Relaxed structures: amorphous Si54K30P16 oxide

A learned potential made each cell by melting and quenching, and DFT then relaxed it at 0 K.

A cell of the glass, with its volume free (K12O63P6Si21), relaxed in r2SCAN+rVV10:
102
Lattice="11.7419 0 0 0 11.7419 0 0 0 11.7419" pbc="T T T"
O 11.582 2.998 0.141
O 8.503 8.596 0.289
Si 10.249 2.225 0.395
O 7.977 0.082 0.451
O 3.532 11.416 0.53
O 8.925 3.219 0.561
P 4.841 10.715 0.68
Si 7.388 3.475 0.939
Si 9.284 7.383 1.086
O 2.769 4.654 1.431
O 6.658 2.147 1.533
O 4.691 9.343 1.469
Si 11 9.62 1.523
Si 7.093 0.597 1.662
O 0.863 9.749 1.672
O 10.28 1.38 1.826
O 5.938 6.696 1.826
O 10.586 8.067 1.792
O 5.699 11.525 1.817
K 0.186 5.068 1.919
K 3.669 1.932 2.018
O 7.213 4.564 2.099
O 8.437 6.671 2.213
O 10.185 10.577 2.516
P 7.007 6.052 2.63
O 2.753 8.036 2.69
Si 9.703 0.338 2.887
O 8.06 0.378 2.97
Si 4.099 9.041 2.977
Si 1.762 9.314 2.95
O 2.994 10.331 3.282
K 4.102 5.772 3.908
O 6.909 6.037 4.1
O 5.011 8.748 4.196
O 0.734 9.16 4.169
O 10.874 4.804 4.27
O 10.249 0.615 4.391
O 3.536 1.851 4.705
K 6.891 10.467 4.747
O 6.001 2.315 4.843
O 8.412 3.662 4.791
K 1.495 3.545 5.345
Si 9.9 4.178 5.29
O 2.03 5.971 5.383
O 10.19 9.106 5.491
P 4.721 1.64 5.592
Si 7.38 2.738 5.622
Si 0.059 9.086 5.611
Si 9.86 1.307 5.799
O 5.109 0.239 5.949
O 8.248 1.377 5.971
O 10.538 2.763 5.955
K 3.194 10.343 5.975
K 6.075 7.264 6.345
O 0.454 10.539 6.376
O 0.66 7.948 6.547
O 4.733 5.095 6.629
O 9.641 5.018 6.734
Si 1.841 6.785 6.679
O 4.542 2.451 6.937
Si 9.329 8.998 6.901
O 7.849 9.436 6.891
O 10.451 0.438 7.037
O 6.916 3.446 6.989
O 3.158 7.695 7.175
O 9.642 7.42 7.277
Si 5.345 3.878 7.357
P 11.343 11.043 7.607
P 9.15 6.051 7.758
O 10.372 9.876 7.915
O 1.433 5.939 8.062
O 7.736 5.968 8.138
P 3.619 8.35 8.545
O 3.152 9.771 8.579
K 6.076 10.883 8.557
O 5.071 8.121 8.737
O 0.409 11.505 8.742
O 5.4 3.864 8.996
O 10.061 5.732 9.042
K 8.385 3.371 9.215
Si 1.68 6.317 9.612
O 7.4 1.144 9.718
O 2.772 7.539 9.673
O 9.837 8.221 9.884
K 1.37 2.155 10.034
O 8.702 10.601 10.101
Si 10.468 6.777 10.235
O 0.323 6.91 10.308
O 2.069 5.043 10.523
Si 8.41 0.408 10.636
Si 5.207 4.052 10.557
K 1.709 10.14 10.709
O 9.845 1.207 10.892
Si 9.388 9.412 10.888
O 4.556 5.475 11.087
O 3.912 3.195 11.162
K 5.883 7.759 11.199
O 5.651 10.438 11.215
O 6.637 3.871 11.296
Si 3.203 4.672 11.681
O 9.853 6.336 11.688
O 10.709 9.957 11.699

A cell of the glass, with its volume free (K12O63P6Si21), relaxed in r2SCAN+rVV10:
102
Lattice="11.6443 0 0 0 11.6443 0 0 0 11.6443" pbc="T T T"
O 7.338 5.188 0
O 3.284 3.322 0.111
O 9.033 3.353 0.271
O 6.537 2.824 0.365
Si 6.851 6.643 0.428
Si 8.257 9.245 0.61
O 8.156 7.63 0.738
O 3.565 8.597 0.654
P 7.677 3.7 0.805
O 9.619 0.336 0.949
O 1.344 0.437 1.23
O 5.698 6.656 1.526
K 11.048 3.561 1.805
O 11.123 6.088 1.944
O 11.283 10.24 2.017
O 8.6 9.862 2.077
K 4.774 3.077 2.224
O 1.649 7.577 2.2
Si 2.9 8.575 2.179
Si 9.805 10.961 2.211
O 7.649 4.09 2.273
Si 1.057 11.013 2.394
O 2.332 10.049 2.494
Si 0.624 6.49 2.921
Si 5.216 6.911 3.105
O 4.165 8.225 3.069
K 8.762 6.441 3.292
O 4.209 5.653 3.387
O 1.544 5.32 3.568
O 9.815 0.04 3.665
O 0.765 0.052 3.844
O 6.437 7.3 3.984
O 3.198 3.311 4.211
Si 3.003 4.855 4.212
O 11.501 7.19 4.239
K 8.152 2.822 4.51
Si 11.061 11.293 4.684
K 5.836 9.707 4.901
O 10.981 9.688 4.865
O 6.713 0.463 5.311
Si 0.128 8.358 5.29
O 1.695 8.562 5.411
O 8.375 5.358 5.57
O 3.009 5.539 5.73
O 10.465 2.623 5.836
K 11.102 5.064 5.959
O 4.182 7.88 6.013
O 5.629 5.557 6.106
O 11.012 0.231 6.169
K 3.526 1.679 6.207
O 3.374 10.482 6.222
Si 2.996 8.985 6.335
Si 4.251 6.296 6.432
Si 7.208 5.724 6.539
P 6.714 0.864 6.745
O 6.727 2.478 6.736
O 11.045 7.875 6.722
P 11.202 1.733 6.775
O 0.999 1.887 7.065
O 7.206 7.31 7.099
O 9.038 9.363 7.212
O 8.168 0.524 7.357
O 5.688 0.363 7.697
O 7.285 4.831 7.931
O 2.46 8.521 7.858
P 10.328 8.672 7.861
Si 7.991 8.32 8.003
O 3.97 6.335 8.068
O 10.429 1.556 8.162
Si 6.72 3.314 8.193
K 1.638 11.201 8.311
O 11.349 4.386 8.36
Si 8.885 1.283 8.604
O 1.388 6.181 8.56
Si 2.677 7.13 8.623
O 9.404 7.634 8.683
O 11.217 9.493 8.675
O 5.341 3.217 8.897
O 8.021 2.59 8.965
O 7.02 9.115 9.012
P 0.698 4.932 9.311
O 1.913 3.922 9.526
K 9.291 4.847 9.837
O 8.949 0.339 9.931
O 2.982 7.514 10.21
O 4.609 9.423 10.204
O 2.25 1.228 10.384
K 5.205 1.216 10.409
Si 6.156 8.9 10.358
K 4.688 4.982 10.471
O 0.214 5.429 10.629
O 6.181 7.326 10.718
O 2.148 9.886 10.655
Si 2.128 2.907 10.811
P 3.242 8.931 10.834
O 11.447 11.616 10.755
Si 9.877 11.375 11.078
O 9.465 9.77 11.266
Si 0.965 0.917 11.373
O 0.618 2.522 11.47
K 11.514 7.775 11.533
O 6.842 9.736 11.586

A cell of the glass, with its volume free (K11O63P7Si20), relaxed in r2SCAN+rVV10:
101
Lattice="11.7792 0 0 0 11.7792 0 0 0 11.7792" pbc="T T T"
K 2.445 4.81 0.191
O 9.918 10.973 0.192
O 1.737 8.382 0.339
O 4.209 8.987 0.334
O 4.932 4.179 0.683
O 5.882 1.796 0.808
O 10.417 2.932 0.76
O 6.932 6.83 0.774
O 8.349 4.589 0.935
O 0.172 6.417 0.889
Si 10.582 9.735 0.862
K 6.935 10.066 0.852
O 3.513 2.235 1.324
Si 3.102 8.234 1.301
P 4.946 2.902 1.385
O 1.927 0.006 1.536
O 3.358 6.767 1.731
O 9.44 8.884 1.683
Si 7.652 5.75 1.76
O 0.032 10.021 1.939
K 9.224 0.967 2.228
Si 2.684 1.215 2.28
O 2.672 9.35 2.414
Si 1.497 10.445 2.426
K 11.123 4.628 2.584
O 8.765 6.509 2.662
O 6.564 5.154 2.833
O 5.29 2.997 2.912
Si 9.342 7.986 3.01
O 1.585 2.106 3.101
O 7.126 10.827 3.332
O 3.698 0.564 3.366
O 7.788 3.018 3.43
P 6.539 3.794 3.653
O 10.798 7.819 3.662
O 8.258 8.672 4.025
O 1.573 10.913 4.026
K 3.182 6.133 4.261
P 8.075 10.252 4.317
O 9.425 10.9 4.39
Si 2.903 11.679 4.626
P 1.504 2.463 4.672
O 2.31 3.673 4.934
O 0.057 2.428 5.034
O 6.082 4.087 5.033
O 4.326 8.455 4.969
O 11.174 5.573 5.052
Si 11.251 7.131 5.073
O 2.226 1.193 5.405
O 0.99 7.752 5.391
K 9.402 3.661 5.49
O 3.984 10.923 5.526
K 11.284 0.002 5.842
O 7.404 10.158 5.764
K 6.11 6.744 6.115
P 4.207 9.419 6.09
O 10.298 7.851 6.213
K 4.649 2.203 6.568
Si 1.414 8.457 6.778
O 2.759 9.3 6.765
O 3.642 5.922 6.902
K 0.614 4.443 7.077
O 5.232 9.39 7.16
O 0.235 9.505 7.269
Si 7.823 9.838 7.304
O 9.473 10.18 7.324
Si 10.499 8.921 7.402
O 7.799 8.24 7.74
O 10.157 3.478 7.916
O 1.453 7.314 7.923
O 2.957 3.695 8.04
P 3.659 4.995 8.064
O 8.899 5.877 8.311
O 5.01 0.539 8.373
O 5.196 4.759 8.396
O 7.271 10.798 8.454
O 7.603 3.68 8.56
Si 9.141 4.291 8.779
Si 8.744 7.394 8.812
O 10.187 8.157 8.804
Si 5.895 11.367 9.195
Si 2.199 7.173 9.335
Si 6.296 4.116 9.394
O 3.086 5.8 9.366
O 3.124 8.427 9.72
K 9.554 0.46 9.814
O 5.224 10.111 10.017
O 5.741 2.817 10.167
O 8.094 7.487 10.293
O 9.482 4.337 10.373
O 0.934 6.941 10.362
O 5.48 7.522 10.395
O 6.672 0.331 10.527
O 6.707 5.246 10.451
Si 4.495 8.8 10.522
Si 6.782 6.764 10.935
Si 6.618 1.827 11.09
O 8.123 2.333 11.345
O 11.185 8.591 11.552
Si 9.206 3.544 11.771
P 0.511 7.528 11.763

A cell of the glass, with its volume free (K12O63P6Si21), relaxed in r2SCAN+rVV10:
102
Lattice="11.8036 0 0 0 11.8036 0 0 0 11.8036" pbc="T T T"
Si 2.693 1.712 0.212
O 7.642 5.877 0.22
Si 8.323 7.417 0.227
P 3.642 7.137 0.334
O 0.268 10.662 0.311
O 1.117 1.412 0.418
O 3.077 3.296 0.402
K 0.677 5.25 0.519
O 9.84 7.302 0.703
Si 7.053 0.874 0.981
O 5.013 6.755 1.028
Si 0.298 0.234 1.164
O 6.812 11.068 1.154
O 10.575 0.84 1.283
O 5.73 1.696 1.316
O 2.542 7.213 1.331
O 3.358 0.866 1.408
O 7.383 8.046 1.456
K 0.251 8.344 1.703
O 8.145 1.44 2.039
Si 5.955 7.58 2.114
O 5.155 9.05 2.2
Si 4.571 1.233 2.44
Si 5.992 10.387 2.409
Si 9.589 0.965 2.549
O 0.727 11.771 2.721
K 9.072 6.122 3
O 5.072 11.565 3.019
O 0.095 5.607 3.111
O 9.446 11.251 3.134
K 6.197 4.147 3.27
O 6.116 6.778 3.45
O 7.104 10.021 3.542
O 4.41 2.249 3.61
O 10.028 1.972 3.724
Si 8.567 10.306 4.063
P 0.897 5.911 4.319
Si 0.967 11.586 4.332
O 0.934 7.566 4.35
O 9.443 8.987 4.392
O 2.272 5.407 4.529
O 0.66 9.931 4.519
O 8.183 4.523 4.946
O 2.301 0.236 4.985
O 11.489 0.432 5.183
Si 10.598 1.786 5.234
K 4.29 7.117 5.27
K 2.682 2.885 5.374
P 0.882 8.705 5.422
O 8.295 11.014 5.528
O 11.5 3.083 5.595
O 0.04 5.676 5.633
K 4.729 11.71 5.69
O 9.291 6.813 5.75
Si 9.745 8.303 5.828
Si 8.582 5.361 6.194
O 11.328 8.506 6.208
O 9.434 1.633 6.344
O 2.015 8.733 6.358
Si 11.331 4.409 6.53
P 7.99 10.371 6.925
O 8.963 9.145 7.019
O 6.906 1.592 7.128
O 9.847 4.695 7.058
O 6.581 10.04 7.156
O 7.492 5.851 7.28
O 5.737 3.969 7.503
Si 8.466 1.286 7.558
O 0.577 4.355 7.775
O 4.931 6.561 7.777
O 8.568 11.452 7.881
K 0.611 11.641 7.914
O 4.346 1.761 8.003
Si 5.828 2.461 8.01
Si 6.076 5.521 8.026
O 1.944 2.389 8.354
O 11.307 2.191 8.471
P 0.581 3.134 8.835
O 8.733 1.938 9.002
K 2.576 7.617 8.954
Si 3.326 2.283 9.198
K 5.877 8.558 9.479
O 6.246 2.3 9.564
O 6.51 5.428 9.611
K 10.355 7.57 9.619
O 3.819 3.741 9.712
O 11.103 10.246 9.785
O 1.787 10.616 10.003
Si 7.719 2.231 10.224
O 0.781 3.706 10.185
O 3.2 1.336 10.503
P 0.575 9.953 10.573
O 8.083 8.194 10.663
O 7.992 3.625 10.95
O 0.692 8.475 10.882
Si 6.903 4.858 11.059
O 3.878 8.19 11.118
O 7.691 1.017 11.297
Si 3.977 4.273 11.251
O 3.356 5.764 11.287
K 9.158 10.464 11.374
O 5.528 4.25 11.714

A cell of the glass, with its volume free (K12O63P6Si21), relaxed in r2SCAN+rVV10:
102
Lattice="11.8108 0 0 0 11.8108 0 0 0 11.8108" pbc="T T T"
Si 2.138 1.125 0.147
Si 1.562 4.136 0.087
O 11.807 4.774 0.091
P 7.324 5.106 0.271
O 1.322 2.569 0.37
O 9.979 6.654 0.829
O 3.659 9.149 0.929
Si 11.243 5.73 1.237
O 2.263 4.741 1.483
Si 7.767 1.222 1.573
K 11.272 0.565 1.737
O 2.585 0.765 1.75
O 0.611 6.743 1.732
O 8.635 11.735 1.713
O 7.713 5.094 1.801
O 8.526 2.564 2.235
O 6.295 1.232 2.306
Si 1.94 6.012 2.4
O 3.142 7.06 2.431
Si 3.267 8.709 2.368
K 8.929 8.993 2.436
O 10.784 4.846 2.521
O 1.752 9.307 2.791
Si 7.913 3.897 2.911
Si 2.756 1.62 3.062
O 4.081 2.557 3.065
O 11.239 9.926 3.332
Si 5.61 2.178 3.416
O 1.385 2.541 3.352
O 6.448 3.581 3.524
O 4.188 9.074 3.655
O 1.512 5.593 3.915
P 0.686 9.4 3.913
O 8.845 4.438 4.126
Si 10.448 4.695 4.086
O 2.881 0.685 4.4
O 11.498 0.979 4.383
O 0.515 7.965 4.498
P 0.422 2.241 4.557
O 11.275 3.43 4.696
K 9.386 11.399 4.705
O 5.715 1.469 4.864
O 10.928 5.911 5.024
Si 0.67 6.443 5.017
O 6.857 10.435 5.007
O 6.068 7.918 5.081
O 8.766 8.4 5.094
Si 4.528 8.526 5.128
O 1.284 10.189 5.083
Si 7.356 8.878 5.501
O 3.568 7.335 5.613
K 5.954 5.294 5.703
O 1.362 2.274 5.808
Si 2.536 1.097 5.923
O 4.535 9.831 6.143
Si 5.417 1.568 6.448
Si 5.993 10.506 6.433
O 1.353 6.255 6.45
O 11.103 10.49 6.547
O 3.815 1.716 6.692
Si 2.992 6.33 6.816
Si 0.999 10.416 6.773
O 1.951 11.751 6.843
O 3.742 4.979 6.966
O 5.897 0.149 7.112
O 6.162 2.813 7.094
O 6.962 9.344 7.106
O 1.72 9.041 7.274
O 8.727 2.451 7.569
O 7.641 4.953 7.673
K 9.167 7.24 7.657
Si 7.46 3.429 7.928
P 10.717 10.751 8.077
O 10.057 0.351 8.177
O 3.052 7.216 8.21
O 11.336 2.766 8.347
Si 9.997 2.004 8.499
O 0.381 10.814 8.524
P 2.115 8.409 8.692
O 9.818 9.75 8.674
K 1.492 1.345 9.116
K 0.192 5.267 9.058
O 0.913 7.834 9.364
O 7.028 2.969 9.489
K 4.308 3.491 9.498
O 2.968 9.326 9.507
O 9.402 2.021 10.076
O 9.797 6.641 10.116
O 2.309 4.614 10.607
Si 8.051 2.655 10.691
K 8.943 11.061 10.807
O 3.387 1.336 11.005
K 4.449 10.823 10.982
K 3.86 6.791 11.134
P 9.225 7.206 11.345
O 8.347 4.1 11.457
O 1.03 0.06 11.554
O 7.745 6.534 11.612
O 9.014 8.654 11.58
K 1.047 9.359 11.551
O 7.476 1.623 11.798
O 5.909 4.851 11.798

A cell of the glass, with its volume free (K10O62P6Si21), relaxed in r2SCAN+rVV10:
99
Lattice="11.3869 0 0 0 11.3869 0 0 0 11.3869" pbc="T T T"
O 6.845 6.715 0.193
O 8.025 8.957 0.155
Si 4.975 0.574 0.294
O 2.286 5.722 0.343
Si 2.359 7.334 0.445
O 3.843 8.044 0.473
Si 0.759 5.133 0.797
O 11.194 6.381 0.884
Si 7.094 10.035 0.948
O 3.963 10.756 0.927
O 11.081 11.129 1.065
K 8.793 5.122 1.219
Si 4.357 9.273 1.414
Si 6.555 2.652 1.546
O 5.392 1.458 1.642
O 5.94 9.144 1.681
O 8.016 1.973 1.98
O 1.837 7.772 1.989
O 8.002 10.698 2.085
O 1.026 4.246 2.155
O 6.314 3.999 2.304
O 0.667 1.643 2.37
P 11.337 0.19 2.47
Si 8.39 0.687 2.853
O 3.669 9.115 2.906
K 6.447 6.606 3.008
O 9.964 0.548 3.206
Si 0.678 3.067 3.195
O 3.793 6.595 3.154
P 2.905 7.76 3.188
O 0.773 10.708 3.348
O 9.775 5.513 3.538
K 10.777 7.879 3.451
K 3.329 0.44 3.643
O 10.602 3.21 3.887
O 7.486 0.846 4.212
O 1.836 2.97 4.321
O 2.087 7.98 4.453
P 10.018 4.526 4.62
O 8.233 7.622 4.69
K 6.585 3.447 4.826
O 4.308 2.466 5.119
Si 3.007 3.263 5.399
O 8.892 4.157 5.538
O 11.235 4.946 5.534
O 5.52 10.901 5.458
Si 7.081 11.383 5.519
O 8.092 10.15 5.594
O 3.075 4.925 5.856
Si 8.317 8.571 5.903
O 3.783 8.98 5.901
Si 2.172 8.455 6.1
O 0.641 7.594 6.15
O 1.431 9.924 6.321
Si 4.549 10.216 6.583
O 9.826 8.654 6.674
O 7.244 0.881 6.885
O 2.517 3.034 7.031
O 11.076 2.987 6.963
P 10.885 7.66 7.143
O 3.454 11.316 7.128
Si 11.092 4.66 7.211
O 7.312 8.211 7.167
O 10.284 6.294 7.285
P 2.671 4.583 7.366
Si 1.908 10.928 7.487
O 0.988 0.816 7.596
K 7.808 5.65 7.634
O 9.76 0.703 7.66
O 1.261 5.124 7.684
O 2.509 7.9 7.719
Si 11.044 1.676 7.87
O 5.422 9.869 7.898
Si 8.231 0.513 8.157
K 4.9 2.151 8.166
Si 6.82 9.206 8.349
O 3.661 4.89 8.407
O 0.036 8.195 8.515
O 7.942 10.352 8.589
O 10.397 4.523 8.733
Si 1.63 8.493 8.932
O 1.817 10.122 8.936
O 6.882 3.83 8.951
O 7.893 1.428 9.415
O 11.097 2.095 9.453
O 6.491 8.34 9.692
O 8.741 7.217 9.912
Si 7.621 2.941 10.004
Si 10.566 3.552 9.993
O 4.233 1.304 10.523
O 1.719 7.998 10.473
O 9.089 3.406 10.634
P 7.554 7.663 10.679
K 4.932 4.915 10.774
K 1.642 0.974 10.989
O 0.28 4.001 11.089
K 10.582 8.763 11.188
O 6.69 2.846 11.325
O 6.356 11.076 11.349
